Relaxed surfaces of CaZn3Fe8O16 (C2)

Miller indices refer to the conventional cell with roughly a = 19.1 Å, b = 8.6 Å, c = 8.6 Å, beta = 116.6°. A slab's termination, or an adsorbate's site, needn't be the most stable one. Unless it was free, the lattice is the bulk crystal's, which may come from another functional.

A (100) slab (4 Ca, 32 Fe, 64 O and 12 Zn atoms, net moment 120 μB), relaxed in r2SCAN+U:
112
Lattice="8.502 0 0 0 8.5276 0 0 0 32.0499" pbc="T T F"
Zn 2.931 0.812 8.315
Ca 7.321 1.308 8.264
O 4.934 1.027 8.383
O 1.182 1.459 8.606
O 3.068 3.564 8.574
O 7.245 7.606 8.612
O 7.722 3.424 8.704
O 1.192 5.491 8.71
O 3.258 7.482 8.711
Fe 1.122 3.516 8.799
Fe 3.16 5.479 8.796
O 5.111 5.677 8.771
Fe 5.353 7.614 8.79
Fe 8.461 6.587 9.591
Zn 4.306 2.483 9.658
O 7.521 1.376 10.604
Fe 7.445 3.388 10.606
Fe 0.984 1.25 10.665
O 0.994 3.288 10.75
Fe 5.335 5.526 10.717
O 5.204 7.592 10.738
O 1.099 7.739 10.723
O 3.067 1.168 10.758
O 5.436 3.499 10.823
O 7.385 5.466 10.757
O 3.279 5.617 10.764
Fe 3.16 7.642 10.753
Zn 6.412 0.251 11.768
Zn 2.138 4.454 11.851
O 7.384 3.441 12.743
O 3.08 7.787 12.725
O 1.078 1.214 12.781
Fe 3.196 1.277 12.797
O 5.419 5.45 12.762
Fe 7.449 5.549 12.798
O 7.574 7.555 12.759
Fe 1.049 7.656 12.844
O 5.238 1.372 12.935
O 3.301 3.272 12.879
Fe 5.334 3.422 12.865
O 0.96 5.63 12.863
Fe 8.468 2.365 13.875
Zn 4.217 6.624 13.884
O 3.236 1.397 14.824
O 3.038 5.351 14.817
O 7.549 5.433 14.763
O 1.163 7.542 14.833
Fe 3.166 3.402 14.924
O 5.189 3.358 14.891
Fe 1.041 5.525 14.898
Fe 5.253 1.31 14.974
O 1.104 3.421 14.984
Ca 7.413 7.658 15.012
O 7.312 1.44 15.058
O 5.171 7.862 15.129
Zn 2.134 0.267 16.019
Zn 6.385 4.512 16.031
O 0.92 5.444 16.921
O 3.061 3.339 16.992
Ca 3.162 5.649 17.038
O 5.355 1.358 17.066
Fe 7.417 1.376 17.126
Fe 1.002 3.468 17.076
O 0.938 1.421 17.159
O 7.487 3.382 17.226
O 5.414 5.765 17.217
Fe 5.292 7.781 17.152
O 7.289 7.956 17.233
O 3.298 7.873 17.287
Fe 4.217 2.414 18.175
Zn 8.468 6.683 18.166
O 0.987 3.407 19.115
Fe 1.083 1.357 19.184
O 7.552 1.507 19.171
Fe 5.3 5.65 19.206
O 5.211 7.676 19.187
O 3.133 1.338 19.307
Fe 7.447 3.502 19.253
O 5.329 3.564 19.269
O 7.331 5.519 19.325
O 3.323 5.752 19.291
Fe 3.198 7.757 19.252
O 1.168 7.856 19.288
Zn 6.389 0.325 20.199
Zn 2.161 4.528 20.282
O 1.185 1.28 21.227
O 5.245 1.491 21.3
O 7.318 3.611 21.292
O 5.35 5.567 21.327
O 0.953 5.714 21.312
Fe 7.411 5.664 21.297
O 7.53 7.69 21.286
Fe 1.084 7.78 21.333
O 3.134 7.841 21.292
Fe 3.194 1.391 21.444
O 3.27 3.403 21.446
Fe 5.235 3.529 21.385
Zn 0.055 2.295 22.392
Fe 4.21 6.719 22.459
Fe 5.373 1.262 23.251
O 3.471 1.355 23.346
Fe 1.102 5.692 23.26
O 7.509 5.825 23.339
O 0.86 7.629 23.279
O 5.443 7.816 23.34
Fe 7.411 7.827 23.254
O 5.433 3.32 23.443
O 2.994 5.701 23.438
O 7.319 1.215 23.476
O 0.683 3.752 23.667
Zn 7.182 3.967 23.735
Ca 3.07 3.471 23.786

A (100) slab (4 Ca, 32 Fe, 64 O and 12 Zn atoms, net moment 116 μB), relaxed in r2SCAN+U with the first 56 atoms held:
112
Lattice="8.502 0 0 0 8.5276 0 0 0 31.1549" pbc="T T F"
Zn 6.384 0.206 11.768
Zn 2.174 4.47 11.768
O 5.414 5.46 12.727
O 3.108 7.769 12.699
O 1.118 1.21 12.821
Fe 3.211 1.257 12.84
Fe 5.31 3.42 12.842
O 7.382 3.463 12.775
O 0.978 5.617 12.844
Fe 7.451 5.562 12.811
O 7.589 7.546 12.755
Fe 1.08 7.64 12.829
O 5.25 1.363 12.944
O 3.293 3.282 12.873
Fe 8.483 2.362 13.882
Zn 4.228 6.629 13.884
O 3.257 1.399 14.847
O 3.056 5.355 14.82
O 7.562 5.446 14.765
O 1.188 7.536 14.821
Fe 3.178 3.409 14.914
O 5.198 3.367 14.88
Fe 1.06 5.525 14.891
Fe 5.276 1.317 14.981
O 1.119 3.423 14.985
Ca 7.438 7.67 15.009
O 7.327 1.443 15.062
O 5.192 7.861 15.131
Zn 2.143 0.263 16.026
Zn 6.394 4.515 16.024
O 0.941 5.445 16.919
O 3.076 3.336 16.988
Ca 3.187 5.636 17.041
O 5.37 1.356 17.065
Fe 7.429 1.37 17.135
Fe 1.025 3.462 17.069
O 0.947 1.412 17.17
O 7.508 3.38 17.203
O 5.439 5.77 17.229
Fe 5.311 7.781 17.159
O 7.307 7.951 17.23
O 3.311 7.861 17.285
Fe 4.232 2.417 18.168
Zn 8.479 6.678 18.165
O 0.999 3.416 19.106
Fe 1.059 1.359 19.208
O 7.544 1.497 19.177
Fe 7.462 3.522 19.21
O 5.369 3.568 19.229
Fe 5.331 5.666 19.221
Fe 3.2 7.744 19.239
O 5.229 7.689 19.206
O 3.131 1.316 19.275
O 3.338 5.76 19.295
O 1.163 7.847 19.323
O 7.359 5.537 19.35
Zn 2.937 0.806 8.206
O 5.037 5.73 8.233
O 4.964 1.015 8.297
Ca 7.426 1.156 8.28
O 1.205 1.506 8.313
Zn 6.472 4.683 8.295
O 7.662 3.386 8.536
O 3.131 3.555 8.588
O 1.162 5.421 8.57
O 7.241 7.445 8.559
Fe 3.096 5.485 8.702
O 3.243 7.484 8.669
Fe 5.318 7.648 8.738
Fe 1.193 3.423 8.761
Fe 0.034 6.55 9.608
Zn 4.304 2.386 9.708
O 7.512 1.351 10.567
O 3.289 5.615 10.633
Fe 1.029 1.243 10.678
O 3.09 1.159 10.743
O 0.968 3.361 10.676
O 7.386 5.394 10.65
Fe 5.319 5.56 10.724
O 1.14 7.623 10.72
Fe 3.16 7.65 10.725
O 5.187 7.65 10.651
Fe 7.471 3.295 10.756
O 5.491 3.425 10.78
Zn 6.431 0.299 20.2
Zn 2.171 4.532 20.303
O 5.245 1.447 21.232
O 7.345 3.597 21.229
O 1.179 1.309 21.265
O 5.362 5.552 21.344
Fe 7.439 5.597 21.35
O 0.98 5.732 21.336
O 7.552 7.658 21.267
Fe 1.079 7.801 21.336
O 3.132 7.852 21.298
Fe 3.189 1.41 21.373
O 3.326 3.383 21.404
Fe 5.314 3.484 21.364
Fe 4.232 6.734 22.421
Zn 8.484 2.499 22.504
Fe 5.422 1.272 23.201
Fe 7.445 7.768 23.237
O 3.621 1.269 23.321
O 5.453 3.07 23.317
Fe 1.109 5.609 23.289
O 7.535 5.943 23.321
O 0.773 7.683 23.321
O 5.537 7.877 23.314
O 7.308 1.111 23.352
O 3.033 5.774 23.437
O 1.009 3.764 23.531
Ca 3.216 3.497 23.76

A (10-1) slab (6 Ca, 48 Fe, 96 O and 18 Zn atoms, net moment 180 μB), relaxed in r2SCAN+U with the first 60 atoms held:
168
Lattice="8.502 0 0 0 17.0287 0 0 0 27.8163" pbc="T T F"
Zn 6.394 4.204 11.779
Zn 2.133 8.463 11.773
Zn 6.394 12.721 11.768
Zn 2.174 16.977 11.773
O 3.056 13.915 12.622
O 7.359 9.382 12.749
O 0.941 11.815 12.686
O 7.562 13.969 12.713
O 7.382 0.943 12.792
Fe 5.31 1.009 12.837
Fe 1.025 5.237 12.845
O 5.369 7.398 12.765
Fe 7.462 7.378 12.812
Fe 1.06 13.842 12.791
O 5.414 16.006 12.752
O 5.198 3.047 12.914
Fe 3.178 3.082 12.873
O 1.119 3.153 12.86
O 7.508 5.369 12.929
O 0.999 7.273 12.916
Fe 5.331 9.51 12.88
Ca 3.187 11.691 12.876
O 0.978 15.888 12.908
Fe 7.451 15.921 12.853
O 3.293 1.039 12.975
O 3.076 5.154 12.97
O 3.338 9.435 12.973
O 5.439 11.501 13.007
Fe 8.483 2.036 13.907
Fe 4.232 6.323 13.904
Zn 8.479 10.553 13.904
Zn 4.228 14.835 13.907
O 7.327 3.205 14.84
O 7.544 7.321 14.836
O 1.188 13.887 14.803
O 7.589 15.953 14.838
O 5.25 1.086 14.895
O 3.257 2.99 14.881
O 0.947 5.313 14.896
Fe 7.429 5.278 14.938
O 5.229 9.5 14.903
Ca 7.438 13.697 14.934
Fe 1.08 15.878 14.931
O 1.118 0.962 15.045
Fe 3.211 0.981 14.999
Fe 5.276 3.123 14.965
O 5.37 5.207 14.951
Fe 1.059 7.351 14.974
O 3.131 7.417 15.018
Fe 3.2 9.468 14.957
Fe 5.311 11.546 15.019
O 1.163 9.382 15.059
O 3.311 11.42 15.097
O 5.192 13.573 15.124
O 3.108 16.006 15.061
O 7.307 11.473 15.189
Zn 2.143 4.155 16.031
Zn 6.425 8.411 16.037
Zn 2.143 12.667 16.043
Zn 6.384 16.926 16.037
Zn 7.04 7.774 8.233
O 3.469 5.716 8.325
O 7.255 5.806 8.261
Zn 6.448 16.946 8.282
Ca 7.556 3.453 8.361
O 3.136 0.785 8.508
O 7.706 1.125 8.51
O 5.202 15.724 8.549
O 5.326 3.452 8.576
Fe 5.322 5.346 8.628
O 1.177 7.638 8.604
O 3.085 9.546 8.577
O 7.571 9.566 8.643
O 5.44 11.741 8.59
O 7.304 13.681 8.622
O 1.147 15.98 8.637
Fe 3.182 7.548 8.671
O 5.205 7.568 8.738
O 0.814 11.499 8.684
Fe 7.408 11.672 8.704
Fe 5.32 13.678 8.737
O 3.396 13.974 8.662
Fe 3.105 15.907 8.688
Fe 1.227 1.005 8.77
O 1.179 2.905 8.802
Fe 1.145 9.559 8.769
Zn 4.198 2.168 9.481
Fe 4.253 10.611 9.56
Fe 8.494 14.827 9.563
Zn 0.125 6.346 9.68
Ca 3.163 5.161 10.51
O 5.414 5.456 10.611
O 3.298 7.442 10.633
O 7.485 11.56 10.641
O 3.087 11.768 10.566
Fe 3.15 13.784 10.632
O 3.31 15.856 10.636
O 7.347 15.995 10.646
O 5.442 0.884 10.735
O 0.928 1.014 10.722
Fe 7.435 1.108 10.726
O 7.531 3.015 10.705
Fe 1.061 3.075 10.723
Fe 5.274 7.421 10.712
O 0.973 9.669 10.732
Fe 1.039 11.702 10.673
O 1.114 13.755 10.68
O 5.219 13.868 10.684
O 7.362 7.557 10.775
Fe 7.422 9.544 10.753
O 5.364 9.563 10.805
Fe 5.303 15.897 10.779
O 3.054 2.964 10.922
O 0.948 5.087 10.867
O 7.273 5.325 16.915
O 3.117 0.821 17.02
O 5.182 3.246 16.961
O 1.181 7.462 17.009
Fe 5.235 13.72 17.045
O 1.111 15.821 17.027
Ca 7.424 3.075 17.129
Fe 5.245 5.215 17.113
O 5.233 7.29 17.086
O 3.151 9.428 17.074
Fe 1.126 9.456 17.12
O 0.951 11.544 17.128
Fe 7.446 11.519 17.086
O 5.237 15.706 17.095
Fe 3.158 15.885 17.115
O 7.584 0.848 17.178
Fe 1.089 0.924 17.169
O 1.161 2.916 17.191
O 3.253 5.362 17.162
Fe 3.207 7.331 17.209
O 7.562 9.536 17.178
O 5.4 11.661 17.202
O 3.259 13.801 17.17
O 7.292 13.57 17.355
Zn 8.499 6.382 18.128
Zn 4.163 2.03 18.327
Fe 4.226 10.489 18.263
Fe 0.019 14.816 18.269
Fe 5.401 7.443 19.035
Fe 7.438 0.832 19.13
O 0.893 0.95 19.097
O 3.509 7.387 19.121
Fe 7.491 9.389 19.139
O 0.957 9.676 19.085
Fe 1.18 11.6 19.075
Fe 3.089 13.755 19.109
O 3.344 15.673 19.078
Fe 5.309 15.952 19.063
O 5.463 0.786 19.178
Fe 1.146 2.93 19.163
O 5.493 5.398 19.183
O 5.504 9.479 19.175
O 3.114 11.73 19.193
O 1.148 13.606 19.222
O 7.351 7.524 19.308
O 5.104 13.882 19.322
O 7.299 15.831 19.255
O 0.63 4.959 19.377
O 7.662 11.439 19.359
O 7.594 2.77 19.465
O 2.973 3.04 19.458
Ca 3.035 5.236 19.514
Zn 6.454 12.74 19.502
Zn 7.177 4.64 19.636
